Relaxed structures from a DFT study of a Si vacancy near the interface of pseudomorphic Si0.75Ge0.25 on Si(001)

They can include metastable forms and reference structures, such as a clean host or a free molecule. Learned potentials proposed many of the starting structures, and made any amorphous part.

A periodic cell (Ge30Si209, charge +2), relaxed in r2SCAN:
239
Lattice="12.174 0 0 0 12.174 0 0 0 32.9198" pbc="T T T"
Si 7.907 0.591 0.688
Si 11.554 1.847 0.692
Si 3.029 3.025 0.712
Si 6.67 4.278 0.692
Ge 10.335 5.469 0.715
Si 1.82 6.679 0.708
Si 5.46 7.919 0.705
Ge 9.113 9.127 0.711
Ge 0.62 10.303 0.689
Si 4.262 11.558 0.716
Ge 0.001 0.017 2.088
Si 3.646 1.206 2.083
Ge 7.296 2.432 2.087
Si 10.956 3.625 2.106
Si 2.395 4.844 2.062
Si 6.094 6.103 2.056
Si 9.74 7.305 2.12
Si 1.219 8.476 2.107
Si 4.848 9.731 2.089
Si 8.463 10.969 2.088
Ge 4.239 5.487 3.438
Si 7.901 6.703 3.439
Si 1.85 0.6 3.47
Si 5.456 1.783 3.468
Si 9.15 3.019 3.478
Si 0.59 4.267 3.459
Si 11.572 7.889 3.478
Si 3.031 9.127 3.466
Si 6.664 10.343 3.466
Ge 10.295 11.559 3.499
Si 3.6 7.31 4.841
Si 7.289 8.508 4.799
Si 10.96 9.701 4.837
Si 2.453 10.962 4.831
Si 9.701 1.233 4.897
Ge 1.194 2.425 4.868
Ge 4.855 3.617 4.877
Ge 8.517 4.87 4.851
Si 12.165 6.07 4.857
Si 6.073 12.161 4.852
Si 7.87 0.63 6.234
Si 10.366 5.455 6.248
Si 1.812 6.67 6.223
Ge 5.469 7.873 6.205
Ge 9.131 9.071 6.216
Ge 0.611 10.359 6.232
Si 4.244 11.592 6.215
Si 11.519 1.814 6.268
Si 3.015 3.037 6.279
Si 6.694 4.244 6.261
Si 12.153 0.02 7.649
Si 3.64 1.216 7.623
Si 7.282 2.438 7.631
Si 10.932 3.638 7.631
Si 2.413 4.864 7.621
Si 6.071 6.046 7.624
Si 9.713 7.228 7.631
Si 1.196 8.479 7.593
Ge 4.867 9.758 7.621
Ge 8.524 10.967 7.623
Si 1.828 0.606 8.988
Si 5.449 1.844 8.989
Si 9.109 3.023 9.002
Si 0.591 4.249 8.985
Si 4.248 5.434 8.98
Si 7.89 6.641 8.982
Ge 11.554 7.903 9.017
Ge 2.979 9.114 9.024
Si 6.695 10.345 9.009
Si 10.364 11.563 9.032
Ge 6.107 0.031 10.381
Si 9.719 1.206 10.372
Si 1.223 2.446 10.356
Si 4.832 3.659 10.403
Si 8.463 4.834 10.358
Si 0.016 6.03 10.404
Ge 7.295 8.495 10.382
Si 10.936 9.741 10.419
Si 2.361 10.972 10.39
Ge 3.633 7.208 10.456
Ge 11.585 1.776 11.745
Si 2.994 3.071 11.741
Ge 10.301 5.489 11.737
Si 7.942 0.627 11.789
Si 6.663 4.259 11.76
Si 1.796 6.551 11.849
Si 5.471 7.882 11.799
Si 9.116 9.149 11.783
Si 0.598 10.297 11.769
Ge 4.206 11.604 11.751
Si 7.359 2.473 13.12
Si 9.655 7.316 13.136
Si 1.226 8.452 13.139
Si 3.605 1.3 13.158
Ge 11.078 3.688 13.17
Si 5.987 6.044 13.157
Ge 4.855 9.733 13.186
Si 8.52 10.969 13.15
Si 0.018 12.111 13.162
Si 0.905 4.374 14.376
Si 1.832 0.582 14.511
Ge 5.503 1.849 14.521
Si 9.159 3.094 14.527
Si 4.14 5.464 14.545
Si 7.845 6.69 14.525
Ge 11.516 7.938 14.514
Si 2.998 9.11 14.549
Si 6.719 10.363 14.544
Si 10.35 11.555 14.51
Ge 1.277 2.484 15.848
Ge 9.733 1.232 15.893
Si 4.846 3.687 15.905
Si 8.515 4.892 15.885
Ge 0.065 6.066 15.877
Si 3.625 7.302 15.907
Si 7.295 8.524 15.893
Si 10.934 9.777 15.919
Si 2.426 10.951 15.899
Si 6.086 12.161 15.913
Si 7.885 0.606 17.288
Si 11.576 1.871 17.264
Si 3.081 3.053 17.306
Si 6.7 4.288 17.261
Si 10.345 5.459 17.256
Si 1.851 6.717 17.319
Si 5.482 7.914 17.26
Si 9.121 9.132 17.266
Si 0.601 10.366 17.265
Si 4.253 11.56 17.261
Si 0.012 0.028 18.618
Si 3.66 1.208 18.642
Si 7.291 2.446 18.625
Si 10.955 3.665 18.64
Si 6.084 6.098 18.632
Si 9.753 7.308 18.613
Si 1.212 8.55 18.646
Si 4.858 9.739 18.627
Si 8.513 10.956 18.636
Si 2.444 4.876 18.656
Si 1.827 0.617 19.999
Si 5.479 1.83 20.002
Si 9.12 3.049 19.993
Si 0.609 4.272 20.005
Si 4.269 5.485 20.011
Si 7.925 6.7 19.985
Si 11.564 7.921 19.996
Si 3.043 9.141 20.003
Si 6.689 10.345 19.994
Si 10.35 11.582 19.979
Si 10.954 9.753 21.349
Si 6.085 0.001 21.358
Si 9.733 1.221 21.353
Si 1.213 2.442 21.361
Si 4.87 3.655 21.366
Si 8.518 4.875 21.355
Si 12.171 6.098 21.362
Si 3.652 7.313 21.363
Si 7.304 8.524 21.353
Si 2.433 10.966 21.363
Si 7.911 0.607 22.718
Si 11.559 1.83 22.718
Si 3.04 3.049 22.722
Si 6.696 4.264 22.723
Si 10.346 5.483 22.719
Si 1.825 6.702 22.723
Si 5.481 7.916 22.72
Si 9.13 9.139 22.714
Si 0.605 10.353 22.718
Si 4.26 11.572 22.722
Si 12.166 0.004 24.081
Si 3.647 1.222 24.083
Si 7.301 2.435 24.08
Si 10.95 3.655 24.081
Si 2.429 4.874 24.083
Si 6.084 6.09 24.083
Si 9.735 7.31 24.078
Si 1.212 8.527 24.082
Si 4.868 9.743 24.08
Si 8.517 10.959 24.084
Si 1.819 0.612 25.442
Si 5.475 1.827 25.442
Si 9.126 3.041 25.443
Si 0.604 4.263 25.443
Si 4.257 5.48 25.442
Si 7.912 6.698 25.442
Si 11.561 7.915 25.443
Si 3.041 9.134 25.44
Si 6.691 10.349 25.445
Si 10.344 11.567 25.446
Si 6.079 0.001 26.805
Si 9.733 1.219 26.809
Si 1.211 2.438 26.805
Si 4.864 3.652 26.802
Si 8.514 4.868 26.803
Si 12.166 6.088 26.806
Si 3.645 7.306 26.8
Si 7.3 8.521 26.804
Si 10.95 9.74 26.806
Si 2.429 10.96 26.802
Si 7.904 0.607 28.167
Si 11.561 1.828 28.169
Si 3.04 3.044 28.165
Si 6.687 4.257 28.166
Si 10.339 5.472 28.165
Si 1.822 6.697 28.163
Si 5.473 7.909 28.16
Si 9.124 9.13 28.168
Si 0.606 10.347 28.163
Si 4.253 11.566 28.167
Si 12.172 -0.001 29.526
Si 3.645 1.219 29.53
Si 7.291 2.431 29.531
Si 10.948 3.651 29.535
Si 2.429 4.871 29.525
Si 6.07 6.082 29.525
Si 9.725 7.298 29.523
Si 1.213 8.522 29.525
Si 4.864 9.734 29.519
Si 8.513 10.957 29.529
Si 1.822 0.606 30.892
Si 5.467 1.824 30.899
Si 9.118 3.036 30.892
Si 0.609 4.26 30.89
Si 4.248 5.476 30.896
Si 7.895 6.691 30.882
Si 11.556 7.903 30.875
Si 3.046 9.121 30.886
Si 6.684 10.345 30.886
Si 10.345 11.569 30.883
Si 8.485 4.861 32.24
Si 0.009 6.092 32.245
Si 7.265 8.511 32.241
Si 10.944 9.73 32.219
Si 2.464 10.956 32.239
Si 9.733 1.213 32.258
Si 1.21 2.432 32.254
Si 4.846 3.649 32.264
Si 3.64 7.3 32.264
Si 6.077 12.167 32.258

A periodic cell (Ge30Si209, charge +2), relaxed in r2SCAN:
239
Lattice="12.174 0 0 0 12.174 0 0 0 32.9198" pbc="T T T"
Si 7.923 0.607 0.685
Si 11.569 1.864 0.687
Si 3.041 3.042 0.707
Si 6.685 4.295 0.683
Ge 10.348 5.482 0.711
Si 1.833 6.693 0.702
Si 5.475 7.934 0.7
Ge 9.129 9.144 0.707
Ge 0.635 10.32 0.688
Si 4.274 11.575 0.709
Si 6.11 6.116 2.049
Ge 0.019 0.04 2.086
Si 3.662 1.225 2.076
Ge 7.314 2.453 2.078
Si 10.971 3.639 2.106
Si 2.408 4.86 2.058
Si 9.756 7.319 2.114
Si 1.235 8.49 2.102
Si 4.863 9.748 2.081
Si 8.483 10.986 2.085
Ge 4.253 5.506 3.43
Si 7.918 6.716 3.431
Si 1.867 0.626 3.47
Si 5.474 1.807 3.455
Si 9.167 3.03 3.478
Si 0.606 4.287 3.463
Si 11.587 7.903 3.475
Si 3.044 9.146 3.459
Si 6.678 10.362 3.455
Ge 10.318 11.575 3.5
Si 6.092 0.012 4.834
Ge 8.54 4.885 4.847
Si 3.619 7.329 4.832
Si 7.299 8.524 4.782
Si 10.988 9.715 4.834
Si 2.466 10.984 4.818
Si 9.725 1.243 4.902
Ge 1.216 2.454 4.877
Ge 4.873 3.637 4.868
Si 0.002 6.091 4.862
Si 7.881 0.64 6.231
Si 6.717 4.251 6.247
Si 1.835 6.693 6.224
Ge 5.485 7.894 6.198
Ge 9.137 9.085 6.199
Ge 0.638 10.373 6.239
Si 4.258 11.636 6.187
Si 11.541 1.836 6.274
Si 3.047 3.071 6.292
Si 10.378 5.475 6.262
Si 12.172 0.032 7.644
Si 3.655 1.236 7.618
Si 7.31 2.448 7.621
Si 10.966 3.664 7.642
Si 2.441 4.909 7.638
Si 6.09 6.055 7.603
Si 9.721 7.274 7.63
Si 1.227 8.492 7.597
Ge 4.872 9.803 7.575
Ge 8.542 10.964 7.62
Si 1.834 0.635 8.988
Si 5.478 1.866 8.972
Si 9.134 3.045 8.994
Si 0.632 4.278 9.002
Si 4.303 5.473 9.005
Si 7.876 6.662 8.991
Ge 11.563 7.925 9.008
Ge 3.05 9.139 9.031
Si 6.67 10.357 9.01
Si 10.365 11.583 9.028
Si 8.516 4.869 10.35
Ge 6.104 0.04 10.371
Si 9.73 1.229 10.365
Si 1.26 2.457 10.356
Si 4.88 3.657 10.375
Si 0.092 6.103 10.374
Ge 7.186 8.488 10.403
Si 10.906 9.756 10.398
Si 2.359 10.979 10.368
Ge 3.863 7.327 10.481
Ge 11.594 1.808 11.739
Si 3.066 3.033 11.746
Si 6.68 4.351 11.732
Ge 10.364 5.542 11.728
Si 7.934 0.672 11.774
Si 1.912 6.697 11.789
Si 9.056 9.165 11.783
Si 0.578 10.332 11.764
Ge 4.235 11.502 11.75
Si 3.627 1.207 13.142
Si 7.311 2.513 13.119
Si 2.459 4.852 13.136
Si 6.047 6.177 13.118
Si 9.7 7.359 13.127
Si 1.245 8.521 13.111
Ge 4.94 9.566 13.107
Si 8.52 11.008 13.142
Si 0.008 12.139 13.147
Ge 10.963 3.676 13.16
Si 1.832 0.57 14.499
Ge 5.481 1.841 14.502
Si 9.095 3.098 14.517
Si 0.65 4.267 14.508
Si 4.257 5.514 14.497
Si 7.885 6.753 14.487
Ge 11.558 7.954 14.502
Si 3.044 9.083 14.512
Si 6.737 10.339 14.514
Si 10.355 11.57 14.504
Ge 9.718 1.237 15.888
Ge 1.235 2.425 15.896
Si 4.887 3.698 15.893
Si 8.492 4.909 15.873
Ge 0.019 6.081 15.913
Si 3.651 7.301 15.907
Si 7.324 8.543 15.905
Si 10.951 9.784 15.906
Si 2.458 10.947 15.87
Si 6.071 12.152 15.888
Si 0.623 10.358 17.246
Si 7.882 0.594 17.268
Si 11.56 1.839 17.29
Si 3.079 3.072 17.269
Si 6.698 4.291 17.259
Si 10.315 5.487 17.265
Si 1.855 6.709 17.301
Si 5.486 7.929 17.252
Si 9.144 9.144 17.272
Si 4.258 11.561 17.254
Si 0.01 0.008 18.625
Si 3.668 1.23 18.618
Si 7.294 2.444 18.614
Si 10.943 3.666 18.631
Si 2.444 4.877 18.646
Si 6.088 6.109 18.629
Si 9.744 7.316 18.632
Si 1.223 8.543 18.631
Si 4.872 9.746 18.627
Si 8.52 10.962 18.636
Si 1.835 0.627 19.981
Si 5.483 1.837 19.991
Si 9.123 3.044 19.986
Si 0.604 4.275 19.989
Si 4.27 5.492 19.999
Si 7.915 6.71 19.992
Si 11.572 7.924 19.991
Si 3.049 9.147 19.993
Si 6.695 10.354 19.994
Si 10.355 11.571 19.987
Si 1.216 2.447 21.348
Si 8.519 4.877 21.348
Si 6.093 0.01 21.353
Si 9.742 1.224 21.351
Si 4.874 3.663 21.356
Si 0.004 6.1 21.354
Si 3.654 7.319 21.356
Si 7.305 8.532 21.358
Si 10.958 9.748 21.353
Si 2.442 10.976 21.351
Si 7.919 0.616 22.715
Si 11.568 1.836 22.712
Si 3.044 3.056 22.711
Si 6.7 4.269 22.717
Si 10.349 5.485 22.709
Si 1.83 6.708 22.716
Si 5.48 7.924 22.718
Si 9.133 9.141 22.717
Si 0.613 10.362 22.71
Si 4.266 11.58 22.715
Si 0.001 0.011 24.076
Si 3.653 1.232 24.075
Si 7.31 2.442 24.077
Si 10.959 3.663 24.075
Si 2.437 4.881 24.076
Si 6.089 6.097 24.078
Si 9.741 7.312 24.074
Si 1.22 8.537 24.075
Si 4.872 9.752 24.076
Si 8.525 10.966 24.08
Si 1.829 0.621 25.437
Si 5.482 1.836 25.436
Si 9.135 3.052 25.438
Si 0.612 4.272 25.437
Si 4.264 5.487 25.437
Si 7.917 6.704 25.438
Si 11.568 7.923 25.435
Si 3.047 9.143 25.436
Si 6.699 10.357 25.439
Si 10.352 11.576 25.44
Si 6.087 0.01 26.799
Si 9.743 1.229 26.803
Si 1.221 2.448 26.8
Si 4.873 3.661 26.798
Si 8.523 4.877 26.8
Si 0.002 6.099 26.8
Si 3.655 7.316 26.795
Si 7.309 8.531 26.798
Si 10.959 9.749 26.799
Si 2.438 10.969 26.798
Si 7.913 0.619 28.16
Si 11.571 1.839 28.163
Si 3.05 3.054 28.16
Si 6.697 4.268 28.162
Si 10.35 5.485 28.16
Si 1.832 6.708 28.158
Si 5.482 7.919 28.155
Si 9.134 9.142 28.161
Si 0.614 10.357 28.158
Si 4.263 11.576 28.162
Si 0.009 0.011 29.519
Si 3.656 1.23 29.525
Si 7.302 2.442 29.525
Si 10.96 3.664 29.529
Si 2.44 4.883 29.52
Si 6.083 6.094 29.52
Si 9.738 7.312 29.519
Si 1.225 8.534 29.521
Si 4.876 9.745 29.515
Si 8.524 10.97 29.523
Si 1.833 0.618 30.886
Si 5.479 1.836 30.895
Si 9.13 3.049 30.885
Si 0.62 4.273 30.884
Si 4.261 5.489 30.891
Si 7.908 6.706 30.877
Si 11.569 7.917 30.873
Si 3.058 9.134 30.882
Si 6.696 10.359 30.881
Si 10.357 11.583 30.878
Si 1.224 2.446 32.248
Si 8.499 4.876 32.232
Si 0.022 6.104 32.24
Si 7.28 8.525 32.236
Si 10.959 9.748 32.216
Si 2.478 10.97 32.234
Si 6.092 0.007 32.254
Si 9.747 1.229 32.253
Si 4.859 3.662 32.258
Si 3.654 7.313 32.26

A periodic cell (Ge30Si209, charge -2, net moment 2 μB), relaxed in r2SCAN:
239
Lattice="12.174 0 0 0 12.174 0 0 0 32.9198" pbc="T T T"
Si 7.914 0.599 0.694
Si 11.564 1.853 0.699
Si 3.038 3.032 0.718
Si 6.68 4.287 0.697
Ge 10.343 5.474 0.721
Si 1.829 6.683 0.716
Si 5.469 7.925 0.713
Ge 9.121 9.134 0.72
Ge 0.628 10.308 0.697
Si 4.269 11.564 0.72
Ge 0.013 0.024 2.095
Si 3.66 1.214 2.089
Ge 7.311 2.443 2.092
Si 10.969 3.632 2.114
Si 2.408 4.849 2.072
Si 6.105 6.108 2.066
Si 9.749 7.308 2.127
Si 1.229 8.478 2.116
Si 4.856 9.738 2.096
Si 8.472 10.978 2.095
Si 7.911 6.709 3.45
Si 1.864 0.608 3.477
Si 5.471 1.797 3.473
Si 9.164 3.029 3.488
Si 0.603 4.272 3.472
Ge 4.249 5.495 3.453
Si 11.579 7.893 3.486
Si 3.039 9.133 3.476
Si 6.671 10.351 3.471
Ge 10.307 11.566 3.505
Si 7.295 8.517 4.806
Si 10.971 9.708 4.84
Si 2.463 10.97 4.836
Si 6.091 0.001 4.851
Si 9.723 1.241 4.904
Ge 1.21 2.43 4.882
Ge 4.87 3.623 4.893
Ge 8.533 4.876 4.867
Si 0.005 6.076 4.869
Si 3.613 7.318 4.856
Si 7.893 0.634 6.237
Si 1.822 6.683 6.241
Ge 5.481 7.883 6.223
Ge 9.135 9.081 6.221
Ge 0.615 10.365 6.236
Si 4.261 11.611 6.21
Si 11.535 1.82 6.286
Si 3.029 3.046 6.3
Si 6.709 4.248 6.28
Si 10.383 5.463 6.267
Si 3.655 1.216 7.632
Si 7.307 2.429 7.635
Si 2.428 4.877 7.64
Si 6.082 6.049 7.643
Si 9.726 7.249 7.636
Si 1.207 8.501 7.6
Ge 4.883 9.788 7.616
Ge 8.539 10.973 7.64
Si 12.172 0.022 7.664
Si 10.957 3.646 7.653
Si 1.832 0.628 9.01
Si 5.477 1.841 8.99
Si 9.126 3.029 9.015
Si 0.609 4.265 9.018
Si 4.261 5.442 9.006
Si 7.91 6.646 8.992
Ge 11.559 7.909 9.024
Ge 3.006 9.148 9.014
Si 6.71 10.347 9.026
Si 10.377 11.572 9.056
Ge 6.111 0.018 10.402
Si 9.732 1.217 10.399
Si 1.266 2.458 10.377
Si 4.872 3.628 10.385
Si 8.478 4.838 10.376
Si 0.037 6.073 10.412
Ge 3.653 7.276 10.416
Ge 7.296 8.488 10.402
Si 10.956 9.75 10.443
Si 2.384 10.988 10.399
Si 7.939 0.645 11.815
Ge 11.603 1.807 11.767
Si 3.046 3.095 11.779
Si 6.661 4.298 11.77
Ge 10.319 5.505 11.752
Si 1.839 6.616 11.822
Si 5.495 7.805 11.83
Si 9.123 9.146 11.799
Si 0.622 10.318 11.8
Ge 4.222 11.571 11.808
Si 7.306 2.492 13.137
Si 1.258 8.477 13.142
Si 3.632 1.275 13.159
Ge 11.032 3.689 13.209
Si 2.76 4.951 13.212
Si 5.794 5.945 13.231
Si 9.626 7.307 13.168
Ge 4.861 9.663 13.196
Si 8.513 10.971 13.164
Si 0.026 12.131 13.174
Si 1.859 0.55 14.526
Si 9.11 3.105 14.529
Si 0.821 4.303 14.469
Si 7.745 6.663 14.48
Ge 11.533 7.912 14.503
Si 10.352 11.556 14.517
Ge 5.426 2.024 14.579
Si 3.065 8.924 14.608
Si 6.697 10.384 14.558
Si 4.748 4.066 15.831
Si 6.053 0.061 15.89
Ge 9.719 1.239 15.896
Ge 1.274 2.436 15.903
Si 8.473 4.911 15.898
Ge 0.061 6.051 15.919
Si 3.761 6.97 15.862
Si 7.271 8.512 15.89
Si 10.943 9.756 15.911
Si 2.462 10.863 15.871
Si 6.634 4.292 17.246
Si 5.439 7.895 17.249
Si 9.109 9.121 17.248
Si 7.866 0.613 17.28
Si 11.576 1.847 17.28
Si 3.128 3.104 17.268
Si 10.326 5.469 17.253
Si 1.909 6.706 17.291
Si 0.616 10.349 17.254
Si 4.251 11.562 17.252
Si 0.006 0.005 18.619
Si 3.658 1.235 18.607
Si 7.279 2.466 18.613
Si 10.941 3.661 18.636
Si 6.102 6.11 18.642
Si 9.744 7.306 18.62
Si 1.228 8.524 18.625
Si 4.869 9.735 18.613
Si 8.505 10.953 18.619
Si 2.427 4.869 18.66
Si 1.833 0.623 19.978
Si 5.475 1.828 19.988
Si 9.112 3.045 19.985
Si 0.595 4.269 20.003
Si 4.267 5.489 19.997
Si 7.923 6.707 19.999
Si 11.57 7.92 19.983
Si 3.046 9.146 19.988
Si 6.686 10.347 19.989
Si 10.343 11.566 19.973
Si 9.733 1.218 21.344
Si 10.952 9.745 21.346
Si 2.436 10.97 21.349
Si 6.089 0.005 21.351
Si 1.21 2.437 21.352
Si 4.869 3.657 21.354
Si 8.522 4.874 21.355
Si 12.167 6.098 21.358
Si 3.652 7.315 21.354
Si 7.307 8.531 21.358
Si 7.913 0.61 22.715
Si 11.559 1.825 22.712
Si 3.039 3.05 22.712
Si 6.695 4.263 22.716
Si 10.345 5.483 22.72
Si 1.824 6.705 22.715
Si 5.478 7.92 22.717
Si 9.131 9.14 22.719
Si 0.606 10.355 22.708
Si 4.261 11.574 22.714
Si 12.17 0.003 24.078
Si 3.65 1.225 24.076
Si 7.307 2.437 24.077
Si 10.956 3.654 24.078
Si 2.432 4.876 24.075
Si 6.085 6.091 24.077
Si 9.736 7.31 24.08
Si 1.213 8.53 24.076
Si 4.869 9.747 24.077
Si 8.521 10.963 24.084
Si 1.824 0.614 25.439
Si 5.478 1.829 25.438
Si 9.131 3.045 25.442
Si 0.608 4.265 25.44
Si 4.259 5.481 25.438
Si 7.911 6.698 25.441
Si 11.563 7.917 25.441
Si 3.041 9.137 25.437
Si 6.693 10.352 25.443
Si 10.347 11.57 25.446
Si 6.083 0.004 26.804
Si 9.739 1.222 26.81
Si 1.217 2.44 26.804
Si 4.869 3.655 26.8
Si 8.519 4.87 26.804
Si 12.171 6.09 26.804
Si 3.649 7.309 26.797
Si 7.303 8.524 26.803
Si 10.955 9.742 26.806
Si 2.434 10.962 26.802
Si 7.908 0.611 28.167
Si 11.567 1.832 28.171
Si 3.045 3.047 28.165
Si 6.692 4.26 28.166
Si 10.344 5.477 28.166
Si 1.826 6.7 28.163
Si 5.476 7.912 28.16
Si 9.129 9.134 28.168
Si 0.61 10.351 28.165
Si 4.257 11.569 28.168
Si 0.004 0.003 29.528
Si 3.651 1.223 29.533
Si 7.298 2.434 29.533
Si 10.956 3.655 29.538
Si 2.436 4.875 29.526
Si 6.078 6.086 29.526
Si 9.733 7.302 29.526
Si 1.22 8.526 29.528
Si 4.871 9.737 29.522
Si 8.52 10.961 29.532
Si 1.828 0.61 30.896
Si 5.474 1.828 30.903
Si 9.124 3.04 30.894
Si 0.616 4.266 30.893
Si 4.256 5.48 30.899
Si 7.902 6.697 30.885
Si 11.563 7.909 30.88
Si 3.053 9.126 30.891
Si 6.69 10.35 30.89
Si 10.351 11.573 30.888
Si 8.495 4.867 32.243
Si 0.018 6.098 32.25
Si 7.275 8.515 32.246
Si 10.953 9.735 32.225
Si 2.472 10.96 32.245
Si 9.742 1.219 32.263
Si 1.22 2.438 32.259
Si 4.857 3.654 32.268
Si 3.649 7.304 32.27
Si 6.086 12.171 32.262

A periodic cell (Ge30Si209, charge -1, net moment 1 μB), relaxed in r2SCAN:
239
Lattice="12.174 0 0 0 12.174 0 0 0 32.9198" pbc="T T T"
Si 7.921 0.587 0.703
Si 11.568 1.841 0.709
Si 3.042 3.02 0.726
Si 6.686 4.274 0.704
Ge 10.348 5.461 0.731
Si 1.833 6.672 0.723
Si 5.475 7.913 0.719
Ge 9.127 9.123 0.728
Ge 0.633 10.297 0.706
Si 4.274 11.553 0.729
Ge 0.013 0.01 2.109
Si 3.659 1.2 2.101
Ge 7.31 2.428 2.103
Si 10.967 3.615 2.129
Si 2.406 4.836 2.08
Si 6.107 6.093 2.073
Si 9.752 7.294 2.138
Si 1.231 8.466 2.126
Si 4.86 9.723 2.104
Si 8.476 10.964 2.108
Si 1.863 0.592 3.493
Si 5.47 1.777 3.485
Si 9.161 3.005 3.507
Si 0.602 4.257 3.485
Ge 4.25 5.477 3.459
Si 7.913 6.69 3.46
Si 11.581 7.876 3.5
Si 3.042 9.117 3.486
Si 6.674 10.332 3.484
Ge 10.309 11.547 3.525
Si 7.295 8.493 4.818
Si 9.713 1.215 4.931
Ge 1.203 2.414 4.899
Ge 4.865 3.604 4.901
Ge 8.529 4.856 4.882
Si 0.001 6.057 4.887
Si 3.61 7.298 4.864
Si 10.972 9.686 4.862
Si 2.466 10.951 4.852
Si 6.086 12.152 4.868
Ge 5.476 7.857 6.233
Ge 9.132 9.05 6.239
Si 4.26 11.587 6.235
Si 7.879 0.601 6.268
Si 11.528 1.802 6.307
Si 3.027 3.024 6.313
Si 6.702 4.225 6.292
Si 10.377 5.44 6.287
Si 1.823 6.659 6.254
Ge 0.623 10.34 6.256
Si 1.213 8.47 7.622
Ge 4.877 9.752 7.636
Si 3.652 1.198 7.652
Si 7.293 2.41 7.655
Si 10.947 3.626 7.682
Si 2.425 4.851 7.656
Si 6.069 6.024 7.656
Si 9.713 7.218 7.663
Ge 8.519 10.926 7.668
Si 12.17 12.172 7.675
Si 1.831 0.601 9.026
Si 5.469 1.822 9.021
Si 9.107 3.005 9.041
Si 0.612 4.235 9.039
Si 4.256 5.409 9.028
Si 7.885 6.614 9.018
Ge 11.558 7.881 9.038
Ge 3.009 9.112 9.049
Si 6.688 10.29 9.07
Si 10.369 11.543 9.053
Si 9.721 1.178 10.397
Si 1.26 2.425 10.401
Si 4.856 3.611 10.431
Si 8.443 4.812 10.409
Si 0.022 6.04 10.429
Si 10.944 9.727 10.44
Si 2.386 10.964 10.417
Ge 6.112 12.161 10.413
Ge 3.653 7.225 10.458
Ge 7.267 8.419 10.471
Si 7.943 0.6 11.82
Ge 11.582 1.773 11.763
Si 3.047 3.011 11.821
Si 6.657 4.2 11.839
Ge 10.294 5.484 11.752
Si 1.81 6.634 11.845
Si 9.125 9.119 11.807
Si 0.602 10.319 11.793
Ge 4.225 11.569 11.819
Si 5.451 7.74 11.934
Si 3.709 1.248 13.242
Si 7.258 2.376 13.193
Ge 10.909 3.631 13.178
Si 2.439 4.82 13.219
Si 9.659 7.295 13.171
Si 1.225 8.499 13.151
Ge 4.879 9.673 13.21
Si 8.533 10.94 13.166
Si 0.027 12.123 13.183
Si 5.967 5.875 13.376
Si 1.861 0.581 14.516
Si 9.059 3.041 14.536
Si 0.589 4.239 14.507
Ge 11.527 7.923 14.526
Si 10.361 11.546 14.524
Si 7.861 6.644 14.565
Si 3.014 9.08 14.57
Si 6.737 10.34 14.564
Ge 5.446 2.056 14.76
Si 4.104 5.181 14.881
Si 6.113 0.013 15.862
Ge 9.757 1.225 15.91
Ge 1.314 2.461 15.898
Si 8.468 4.835 15.932
Ge 0.004 6.057 15.937
Si 3.629 7.255 15.932
Si 7.304 8.501 15.91
Si 10.947 9.766 15.929
Si 2.454 10.946 15.903
Si 3.324 3.387 16.921
Si 6.603 4.196 17.222
Si 4.295 11.606 17.233
Si 7.9 0.59 17.286
Si 11.616 1.861 17.292
Si 10.301 5.453 17.291
Si 1.824 6.755 17.333
Si 5.466 7.917 17.267
Si 9.127 9.125 17.275
Si 0.614 10.383 17.266
Si 3.75 1.415 18.42
Si 0.035 0.037 18.632
Si 7.329 2.451 18.616
Si 10.975 3.663 18.648
Si 2.489 4.893 18.58
Si 6.089 6.062 18.595
Si 9.74 7.303 18.636
Si 4.877 9.771 18.616
Si 8.537 10.957 18.639
Si 1.206 8.579 18.653
Si 1.92 0.72 19.873
Si 5.494 1.856 19.953
Si 9.149 3.047 19.993
Si 0.656 4.279 19.959
Si 4.275 5.508 19.985
Si 7.905 6.697 19.979
Si 11.564 7.93 19.998
Si 3.059 9.169 19.988
Si 6.703 10.357 19.992
Si 10.374 11.581 19.988
Si 6.091 0.025 21.331
Si 1.252 2.457 21.322
Si 4.887 3.672 21.336
Si 8.534 4.879 21.345
Si 0.032 6.099 21.334
Si 3.667 7.333 21.348
Si 7.311 8.528 21.349
Si 2.476 11.041 21.29
Si 9.756 1.225 21.354
Si 10.968 9.759 21.356
Si 7.92 0.622 22.703
Si 11.596 1.839 22.695
Si 3.064 3.064 22.703
Si 6.708 4.272 22.709
Si 10.371 5.488 22.696
Si 1.845 6.717 22.709
Si 5.49 7.929 22.716
Si 9.139 9.145 22.713
Si 0.645 10.396 22.673
Si 4.278 11.592 22.704
Si 0.019 0.017 24.067
Si 3.666 1.237 24.072
Si 7.317 2.445 24.073
Si 10.977 3.662 24.063
Si 2.45 4.886 24.07
Si 6.1 6.097 24.074
Si 9.758 7.313 24.065
Si 1.239 8.558 24.051
Si 4.88 9.759 24.07
Si 8.526 10.971 24.073
Si 1.841 0.622 25.436
Si 5.491 1.835 25.438
Si 9.149 3.049 25.43
Si 0.624 4.273 25.433
Si 4.275 5.486 25.437
Si 7.931 6.701 25.433
Si 11.585 7.935 25.421
Si 3.057 9.146 25.433
Si 6.704 10.358 25.439
Si 10.361 11.578 25.429
Si 6.094 0.007 26.804
Si 9.752 1.225 26.801
Si 1.229 2.446 26.802
Si 4.881 3.658 26.802
Si 8.534 4.871 26.797
Si 0.014 6.103 26.792
Si 3.662 7.314 26.795
Si 7.317 8.526 26.797
Si 10.967 9.749 26.796
Si 2.446 10.968 26.8
Si 7.922 0.611 28.165
Si 11.578 1.833 28.168
Si 3.056 3.048 28.167
Si 6.707 4.26 28.165
Si 10.36 5.481 28.159
Si 1.838 6.702 28.162
Si 5.49 7.912 28.159
Si 9.141 9.136 28.163
Si 0.62 10.353 28.162
Si 4.269 11.569 28.17
Si 0.012 0.002 29.529
Si 3.659 1.221 29.536
Si 7.308 2.432 29.534
Si 10.966 3.656 29.535
Si 2.444 4.874 29.528
Si 6.088 6.084 29.527
Si 9.742 7.302 29.523
Si 1.228 8.525 29.529
Si 4.88 9.734 29.524
Si 8.529 10.959 29.531
Si 1.835 0.604 30.9
Si 5.483 1.822 30.907
Si 9.134 3.037 30.896
Si 0.624 4.26 30.897
Si 4.265 5.475 30.902
Si 7.912 6.692 30.887
Si 11.571 7.903 30.883
Si 3.061 9.12 30.893
Si 6.7 10.345 30.893
Si 10.359 11.569 30.891
Si 8.5 4.859 32.248
Si 10.958 9.728 32.231
Si 9.748 1.212 32.269
Si 1.223 2.43 32.266
Si 4.861 3.646 32.274
Si 0.022 6.089 32.256
Si 3.654 7.296 32.276
Si 7.282 8.508 32.251
Si 2.477 10.952 32.251
Si 6.092 12.164 32.269
